Relaxed point defects in HgCd4Se5 (P3m1)

Each is one defect in a periodic cell, named by the atoms that it adds and removes. Nearby atoms may have rearranged, and its site needn't be the most stable one. Unless it was free, the lattice is the bulk crystal's, which may come from another functional.

Hg in place of one Se atom (Cd32Hg9Se39, charge -1, atomic moments summing to 0.5 μB), relaxed in r2SCAN+rVV10:
80
Lattice="8.6448 0 0 4.3224 7.4867 0 0 0 35.2704" pbc="T T T"
Hg 2.595 3.808 0.003
Hg 4.384 0.039 0.072
Hg 0.048 0.029 0.198
Se 2.117 3.569 2.593
Se 6.363 3.579 2.586
Se 8.592 7.304 2.676
Se 4.316 7.247 2.79
Cd 8.525 2.299 3.472
Cd 4.208 2.296 3.582
Cd 10.704 6.016 3.635
Cd 6.533 5.953 3.793
Hg 8.593 4.317 5.485
Se 4.642 2.361 6.205
Hg 9.409 1.667 6.329
Se 10.838 6.354 6.271
Se 6.107 6.666 6.287
Hg 2.778 3.95 7.032
Hg 8.495 7.373 7.192
Hg 6.642 4.117 7.392
Se 12.86 7.443 9.422
Se 10.671 3.705 9.662
Se 8.541 7.376 9.852
Se 6.348 3.697 9.983
Cd 8.526 2.283 10.541
Cd 10.835 6.203 10.532
Cd 4.106 2.41 10.585
Cd 6.203 6.269 10.614
Se 8.65 2.521 13.222
Se 10.809 6.264 13.227
Se 4.3 2.524 13.264
Se 6.454 6.293 13.283
Cd 4.345 0.039 14.08
Cd 8.632 0.063 14.134
Cd 6.5 3.788 14.06
Cd 10.809 3.796 14.11
Se 6.418 3.71 16.739
Se 10.738 3.717 16.773
Se 8.584 7.45 16.752
Se 12.893 7.462 16.793
Cd 4.242 2.444 17.608
Cd 8.557 2.461 17.635
Cd 6.404 6.189 17.607
Cd 10.716 6.194 17.644
Se 4.34 2.503 20.266
Se 8.661 2.508 20.287
Se 10.817 6.249 20.294
Se 6.501 6.25 20.267
Cd 0.038 0.024 21.149
Cd 6.515 3.774 21.147
Cd 4.351 0.031 21.161
Cd 2.203 3.766 21.153
Se 2.112 3.647 23.794
Se 6.428 3.653 23.789
Se 8.587 7.402 23.801
Se 12.911 7.396 23.79
Cd 4.253 2.392 24.698
Cd 8.569 2.388 24.676
Cd 6.405 6.129 24.681
Cd 10.729 6.128 24.673
Se 4.364 2.449 27.329
Se 8.684 2.446 27.307
Se 6.513 6.184 27.31
Se 10.842 6.182 27.305
Cd 2.216 3.709 28.226
Cd 6.555 3.711 28.232
Cd 8.699 7.446 28.2
Cd 4.374 7.455 28.206
Se 2.09 3.602 30.845
Se 6.436 3.595 30.85
Se 4.266 7.345 30.826
Se 8.588 7.317 30.819
Cd 4.226 2.309 31.705
Cd 8.556 2.314 31.789
Cd 6.396 6.076 31.751
Cd 10.735 6.081 31.757
Se 4.578 2.43 34.291
Se 8.879 2.425 34.388
Se 10.838 6.237 34.367
Se 6.486 6.262 34.364
Hg 6.853 3.832 35.265

Cd in place of one Se atom (Cd33Hg8Se39, charge +2), loosely relaxed in r2SCAN+rVV10:
80
Lattice="8.6448 0 0 4.3224 7.4867 0 0 0 35.2704" pbc="T T T"
Se 4.242 7.284 2.536
Se 6.309 3.727 2.554
Se 8.565 7.424 2.563
Cd 8.46 2.344 2.695
Se 10.697 3.666 2.704
Cd 4.217 2.384 3.404
Cd 6.431 6.178 3.411
Cd 10.673 6.176 3.413
Se 4.396 2.309 6.112
Se 6.409 6.201 6.082
Se 10.689 6.402 6.11
Hg 2.691 4.052 6.934
Cd 8.844 2.645 7.054
Hg 6.224 3.834 7.257
Hg 4.269 7.25 7.265
Hg 8.431 7.373 7.35
Se 10.779 3.715 9.599
Se 6.441 3.723 9.849
Se 8.645 7.469 9.899
Se 12.94 7.454 9.854
Cd 8.626 2.476 10.749
Cd 4.188 2.487 10.764
Cd 10.754 6.095 10.764
Cd 6.467 6.211 10.795
Se 4.384 2.545 13.326
Se 8.725 2.563 13.311
Se 10.871 6.286 13.324
Se 6.539 6.291 13.357
Cd 0.076 0.087 14.25
Cd 4.411 0.067 14.26
Cd 2.264 3.82 14.277
Cd 6.572 3.805 14.252
Se 6.442 3.701 16.828
Se 10.761 3.707 16.847
Se 8.601 7.449 16.836
Se 12.919 7.459 16.826
Cd 4.259 2.44 17.738
Cd 6.411 6.183 17.723
Cd 10.742 6.19 17.74
Cd 8.577 2.442 17.75
Se 4.38 2.53 20.338
Se 8.701 2.534 20.347
Se 6.542 6.279 20.324
Se 10.861 6.278 20.339
Cd 0.08 0.049 21.214
Cd 4.397 0.052 21.224
Cd 2.242 3.799 21.216
Cd 6.556 3.805 21.213
Se 6.445 3.722 23.836
Se 10.774 3.715 23.84
Se 8.613 7.459 23.849
Se 12.938 7.451 23.837
Cd 8.588 2.449 24.659
Cd 4.272 2.455 24.69
Cd 6.434 6.196 24.699
Cd 10.759 6.194 24.69
Se 4.367 2.539 27.337
Se 8.682 2.528 27.306
Se 6.515 6.269 27.345
Se 10.856 6.272 27.336
Cd 4.38 0.049 28.128
Cd 2.205 3.785 28.14
Cd 0.057 0.065 28.167
Cd 6.555 3.785 28.164
Se 8.596 0.002 30.843
Se 6.464 3.693 30.84
Se 10.738 3.696 30.815
Se 8.601 7.455 30.8
Cd 4.255 2.452 31.566
Cd 6.416 6.189 31.569
Cd 10.743 6.183 31.566
Cd 8.592 2.458 31.735
Se 4.339 2.582 34.271
Se 10.884 6.24 34.272
Se 6.649 6.341 34.258
Se 8.676 2.54 34.447
Hg 4.475 7.483 35.03
Hg 4.568 0.163 35.131
Hg 6.511 3.908 35.059
Hg 2.28 3.843 35.254

Cd in place of one Se atom (Cd33Hg8Se39, charge -2), loosely relaxed in r2SCAN+rVV10:
80
Lattice="8.6448 0 0 4.3224 7.4867 0 0 0 35.2704" pbc="T T T"
Hg 4.358 0.051 0.119
Hg 2.826 3.871 0.097
Hg 8.678 0.15 0.257
Se 6.19 3.527 2.469
Se 10.675 3.537 2.555
Se 8.565 7.189 2.691
Se 4.352 7.34 2.829
Cd 10.807 5.999 3.542
Cd 4.078 2.206 3.556
Cd 8.346 2.384 3.675
Cd 6.493 5.799 3.846
Cd 8.565 4.32 5.557
Se 4.837 2.308 6.106
Se 10.661 6.115 6.204
Se 6.012 6.519 6.327
Hg 9.34 1.621 6.468
Hg 2.901 3.782 6.932
Hg 3.953 0.011 7.008
Hg 7.26 3.912 7.862
Se 12.838 7.482 9.446
Se 10.738 3.698 9.623
Se 8.56 7.383 9.741
Se 6.345 3.718 10.478
Cd 10.822 6.191 10.496
Cd 8.612 2.312 10.566
Cd 4.097 2.357 10.611
Cd 6.236 6.364 10.577
Se 10.782 6.242 13.224
Se 4.236 2.464 13.334
Se 8.721 2.477 13.278
Se 6.448 6.377 13.295
Cd 6.492 3.794 13.659
Cd 4.353 0.007 14.168
Cd 8.583 0.025 14.16
Cd 10.817 3.806 14.184
Se 6.409 3.704 16.529
Se 10.735 3.718 16.85
Se 8.58 7.441 16.837
Se 12.896 7.459 16.824
Cd 4.302 2.479 17.561
Cd 8.485 2.493 17.565
Cd 6.394 6.104 17.554
Cd 10.729 6.2 17.666
Se 4.349 2.514 20.243
Se 8.639 2.518 20.241
Se 6.493 6.232 20.233
Se 10.817 6.253 20.322
Cd 0.05 0.039 21.108
Cd 4.33 0.036 21.113
Cd 2.191 3.75 21.108
Cd 6.512 3.774 21.157
Se 6.429 3.684 23.793
Se 10.758 3.67 23.76
Se 8.588 7.432 23.765
Se 12.92 7.43 23.758
Cd 10.735 6.155 24.635
Cd 4.247 2.416 24.686
Cd 8.576 2.416 24.667
Cd 6.41 6.17 24.667
Se 4.365 2.486 27.309
Se 8.688 2.499 27.288
Se 6.512 6.232 27.288
Se 10.854 6.229 27.263
Cd 0.055 0.024 28.206
Cd 2.226 3.767 28.222
Cd 6.556 3.762 28.229
Cd 8.711 7.48 28.193
Se 6.385 3.612 30.824
Se 10.68 3.623 30.818
Se 8.579 7.299 30.79
Se 12.889 7.36 30.806
Cd 4.153 2.299 31.677
Cd 8.486 2.32 31.815
Cd 6.374 6.09 31.772
Cd 10.728 6.088 31.802
Se 4.646 2.387 34.217
Se 8.944 2.497 34.361
Se 6.453 6.305 34.36
Se 10.861 6.261 34.39
Hg 6.904 3.868 35.262

Cd in place of one Se atom (Cd33Hg8Se39, charge +1, atomic moments summing to 0.6 μB), relaxed in r2SCAN+rVV10:
80
Lattice="8.6448 0 0 4.3224 7.4867 0 0 0 35.2704" pbc="T T T"
Hg 10.832 3.791 0.077
Se 8.556 7.412 2.547
Se 6.321 3.677 2.621
Se 4.231 7.26 2.629
Se 10.674 3.636 2.768
Cd 8.443 2.293 3.099
Cd 4.201 2.335 3.53
Cd 6.45 6.141 3.515
Cd 10.612 6.157 3.545
Cd 8.799 2.889 6.058
Se 6.524 6.286 6.128
Se 4.427 2.404 6.187
Se 10.832 6.408 6.175
Hg 0.205 0.32 7.059
Hg 2.691 4.072 7.112
Hg 6.479 3.918 7.228
Hg 8.643 7.435 7.305
Se 10.704 3.679 9.655
Se 12.867 7.401 9.698
Se 6.398 3.666 9.817
Se 8.555 7.418 9.883
Cd 4.16 2.446 10.69
Cd 8.549 2.355 10.67
Cd 10.722 6.114 10.687
Cd 6.332 6.169 10.702
Se 4.352 2.528 13.289
Se 8.689 2.531 13.268
Se 6.506 6.271 13.302
Se 10.844 6.262 13.288
Cd 4.377 0.043 14.183
Cd 0.047 0.058 14.2
Cd 2.219 3.791 14.21
Cd 6.544 3.787 14.186
Se 6.437 3.705 16.798
Se 10.758 3.71 16.816
Se 8.597 7.45 16.796
Se 12.917 7.458 16.809
Cd 4.257 2.44 17.694
Cd 8.575 2.449 17.706
Cd 6.415 6.186 17.688
Cd 10.737 6.192 17.699
Se 4.366 2.524 20.317
Se 8.687 2.526 20.327
Se 6.528 6.269 20.313
Se 10.849 6.269 20.322
Cd 0.065 0.043 21.198
Cd 4.384 0.046 21.201
Cd 2.226 3.789 21.201
Cd 6.543 3.792 21.2
Se 6.453 3.716 23.836
Se 10.778 3.713 23.838
Se 8.616 7.456 23.838
Se 12.94 7.452 23.836
Cd 4.277 2.449 24.702
Cd 8.596 2.448 24.689
Cd 6.438 6.193 24.706
Cd 10.759 6.194 24.7
Se 4.364 2.523 27.349
Se 8.679 2.52 27.337
Se 10.847 6.267 27.347
Se 6.526 6.267 27.354
Cd 0.059 0.044 28.194
Cd 4.384 0.044 28.199
Cd 2.212 3.782 28.176
Cd 6.543 3.785 28.196
Se 10.746 3.691 30.835
Se 6.444 3.701 30.857
Se 12.92 7.448 30.854
Se 8.608 7.451 30.859
Cd 8.579 2.435 31.706
Cd 4.251 2.451 31.671
Cd 6.417 6.184 31.679
Cd 10.744 6.165 31.671
Se 4.324 2.614 34.349
Se 10.937 6.2 34.346
Se 6.645 6.322 34.338
Se 8.655 2.506 34.392
Hg 4.627 0.173 35.136
Hg 0.194 0.035 35.211
Hg 6.561 3.883 35.189

Cd in place of one Se atom (Cd33Hg8Se39, charge -1, atomic moments summing to 0.5 μB), relaxed in r2SCAN+rVV10:
80
Lattice="8.6448 0 0 4.3224 7.4867 0 0 0 35.2704" pbc="T T T"
Hg 4.317 0.035 0.086
Hg 8.68 0.065 0.103
Hg 6.819 3.829 0.054
Se 2.089 3.564 2.552
Se 6.338 3.647 2.643
Se 4.289 7.329 2.718
Se 8.578 7.292 2.696
Cd 8.481 2.351 3.523
Cd 10.759 6.025 3.539
Cd 4.172 2.303 3.56
Cd 6.44 6.046 3.793
Cd 8.792 4.289 5.63
Hg 9.475 1.605 6.18
Se 4.735 2.31 6.158
Se 10.712 6.167 6.215
Se 6.075 6.609 6.318
Hg 2.908 3.837 7.119
Hg 8.41 7.46 7.232
Hg 6.892 4.02 7.439
Se 12.84 7.433 9.41
Se 10.648 3.676 9.665
Se 8.521 7.338 9.872
Se 6.282 3.673 10.014
Cd 8.458 2.268 10.544
Cd 10.831 6.178 10.527
Cd 4.069 2.371 10.626
Cd 6.166 6.24 10.619
Se 8.654 2.51 13.221
Se 10.802 6.251 13.224
Se 4.29 2.504 13.295
Se 6.449 6.292 13.286
Cd 6.501 3.781 14.039
Cd 4.343 0.02 14.107
Cd 8.621 0.052 14.139
Cd 10.805 3.789 14.128
Se 6.419 3.706 16.726
Se 10.737 3.716 16.788
Se 8.587 7.441 16.774
Se 12.896 7.46 16.796
Cd 4.247 2.443 17.609
Cd 8.55 2.46 17.636
Cd 6.402 6.177 17.611
Cd 10.724 6.192 17.658
Se 4.349 2.509 20.267
Se 8.664 2.512 20.286
Se 6.505 6.25 20.268
Se 10.824 6.253 20.303
Cd 2.208 3.765 21.149
Cd 0.047 0.03 21.15
Cd 4.354 0.035 21.156
Cd 6.521 3.776 21.158
Se 2.124 3.665 23.79
Se 6.444 3.671 23.797
Se 4.28 7.415 23.79
Se 8.601 7.42 23.797
Cd 4.266 2.411 24.692
Cd 8.588 2.406 24.679
Cd 10.744 6.145 24.669
Cd 6.42 6.152 24.68
Se 4.364 2.463 27.322
Se 8.691 2.462 27.309
Se 6.515 6.201 27.308
Se 10.847 6.197 27.301
Cd 2.223 3.727 28.229
Cd 6.554 3.724 28.216
Cd 4.376 7.471 28.208
Cd 8.704 7.46 28.192
Se 2.095 3.615 30.846
Se 6.429 3.609 30.833
Se 8.586 7.328 30.809
Se 4.263 7.368 30.827
Cd 4.231 2.317 31.701
Cd 6.395 6.087 31.733
Cd 10.733 6.097 31.75
Cd 8.548 2.34 31.783
Se 4.584 2.414 34.291
Se 6.465 6.245 34.348
Se 8.861 2.489 34.379
Se 10.803 6.271 34.361
Hg 2.615 3.842 35.227
